Relaxed crystal structures

V7S8 (P3121), relaxed in r2SCAN:
{"group": "P3_121", "cell": {"a": 6.981, "c": 17.282}, "sites": [["V", "3a", 0.0212, 0, "1/3"], ["V", "3a", 0.4771, 0, "1/3"], ["V", "3b", 0.0065, 0, "5/6"], ["V", "6c", 0.0034, 0.5045, 0.836], ["V", "6c", 0.0053, 0.5137, 0.3283], ["S", "6c", 0.1665, 0.3343, 0.2518], ["S", "6c", 0.1686, 0.3359, 0.9198], ["S", "6c", 0.1659, 0.8323, 0.2452], ["S", "6c", 0.3324, 0.6627, 0.7487]]}

V5S4 (I4/m), relaxed in r2SCAN:
{"group": "I4/m", "cell": {"a": 9.061, "c": 3.249}, "sites": [["V", "2a", 0, 0, 0], ["V", "8h", 0.3017, 0.3798, 0], ["S", "8h", 0.0641, 0.2697, 0]]}

VS (Pnma), no spin, relaxed in r2SCAN:
{"group": "Pnma", "cell": {"a": 5.843, "b": 3.21, "c": 5.761}, "sites": [["V", "4c", 0.0114, 0.25, 0.1934], ["S", "4c", 0.2177, 0.25, 0.5776]]}

V5S6 (P-31c), relaxed in r2SCAN:
{"group": "P-31c", "cell": {"a": 5.998, "c": 11.538}, "sites": [["V", "2a", 0, 0, 0.25], ["V", "2b", 0, 0, 0], ["V", "2c", "1/3", "2/3", 0.25], ["V", "4f", "1/3", "2/3", 0.9942], ["S", "12i", 0.3319, -0.004, 0.376]]}

V8S7 (Pm), relaxed in r2SCAN:
{"group": "Pm", "cell": {"a": 6.854, "b": 5.796, "c": 6.967, "beta": 119.43}, "sites": [["V", "2c", 0, 0.2472, 0], ["V", "2c", 0.0199, 0.2523, 0.4941], ["V", "2c", 0.5091, 0.2541, 0.01], ["V", "2c", 0.5318, 0.2538, 0.4976], ["S", "1a", 0.3431, 0, 0.1732], ["S", "1a", 0.3596, 0, 0.6716], ["S", "1a", 0.8359, 0, 0.174], ["S", "1a", 0.8591, 0, 0.6662], ["S", "1b", 0.1673, 0.5, 0.83], ["S", "1b", 0.1892, 0.5, 0.3267], ["S", "1b", 0.6693, 0.5, 0.8309]]}

V7S8 (P-1), relaxed in r2SCAN:
{"group": "P-1", "cell": {"a": 3.469, "b": 12.176, "c": 17.486, "alpha": 89.85, "beta": 89.91, "gamma": 89.57}, "sites": [["V", "1a", 0, 0, 0], ["V", "1b", 0, 0, 0.5], ["V", "1c", 0, 0.5, 0], ["V", "2i", 0.0018, 0.0003, 0.8322], ["V", "2i", 0.0033, 0.4994, 0.83], ["V", "2i", 0.0069, 0.988, 0.3345], ["V", "2i", 0.017, 0.5018, 0.3428], ["V", "2i", 0.4591, 0.2508, 0.0004], ["V", "2i", 0.4647, 0.2493, 0.1704], ["V", "2i", 0.4651, 0.2532, 0.8319], ["V", "2i", 0.492, 0.7575, 0.3425], ["V", "2i", 0.4983, 0.2529, 0.3425], ["S", "2i", 0.0022, 0.8325, 0.4191], ["S", "2i", 0.0082, 0.6641, 0.5881], ["S", "2i", 0.0196, 0.6662, 0.2512], ["S", "2i", 0.0213, 0.8344, 0.7479], ["S", "2i", 0.0338, 0.8336, 0.0832], ["S", "2i", 0.0368, 0.6651, 0.915], ["S", "2i", 0.4856, 0.4121, 0.5897], ["S", "2i", 0.4963, 0.416, 0.2502], ["S", "2i", 0.4972, 0.0854, 0.0841], ["S", "2i", 0.4971, 0.584, 0.0833], ["S", "2i", 0.4977, 0.0809, 0.4128], ["S", "2i", 0.4991, 0.0884, 0.7518]]}

V5S8 (P2/m), relaxed in r2SCAN:
{"group": "P2/m", "cell": {"a": 12.306, "b": 3.355, "c": 5.89, "beta": 83.27}, "sites": [["V", "1a", 0, 0, 0], ["V", "1c", 0, 0, 0.5], ["V", "2n", 0.2843, 0.5, 0.5538], ["V", "1g", 0.5, 0, 0.5], ["S", "2n", 0.0844, 0.5, 0.2295], ["S", "2m", 0.3443, 0, 0.2949], ["S", "2n", 0.5809, 0.5, 0.2345], ["S", "2m", 0.841, 0, 0.2896]]}

V5S8 (P2/m), no spin, relaxed in r2SCAN:
{"group": "P2/m", "cell": {"a": 11.212, "b": 3.192, "c": 5.892, "beta": 89.46}, "sites": [["V", "1a", 0, 0, 0], ["V", "1c", 0, 0, 0.5], ["V", "2n", 0.2507, 0.5, 0.5056], ["V", "1g", 0.5, 0, 0.5], ["S", "2n", 0.0882, 0.5, 0.2457], ["S", "2m", 0.3343, 0, 0.2622], ["S", "2n", 0.5841, 0.5, 0.2556], ["S", "2m", 0.8365, 0, 0.249]]}

VS (Cmcm), relaxed in r2SCAN:
{"group": "Cmcm", "cell": {"a": 3.655, "b": 5.949, "c": 11.732}, "sites": [["V", "8f", 0, 0.3442, 0.1279], ["S", "4a", 0, 0, 0], ["S", "4c", 0, 0.6863, 0.25]]}

V7S8 (C2/m), relaxed in r2SCAN:
{"group": "C2/m", "cell": {"a": 11.5, "b": 7.015, "c": 8.325, "beta": 133.48}, "sites": [["V", "2a", 0, 0, 0], ["V", "4f", 0.25, 0.25, 0.5], ["V", "4h", 0, 0.272, 0.5], ["V", "4i", 0.2619, 0, 0.0085], ["S", "4i", 0.0372, 0, 0.3331], ["S", "4i", 0.454, 0, 0.6694], ["S", "8j", 0.2103, 0.2464, 0.1667]]}
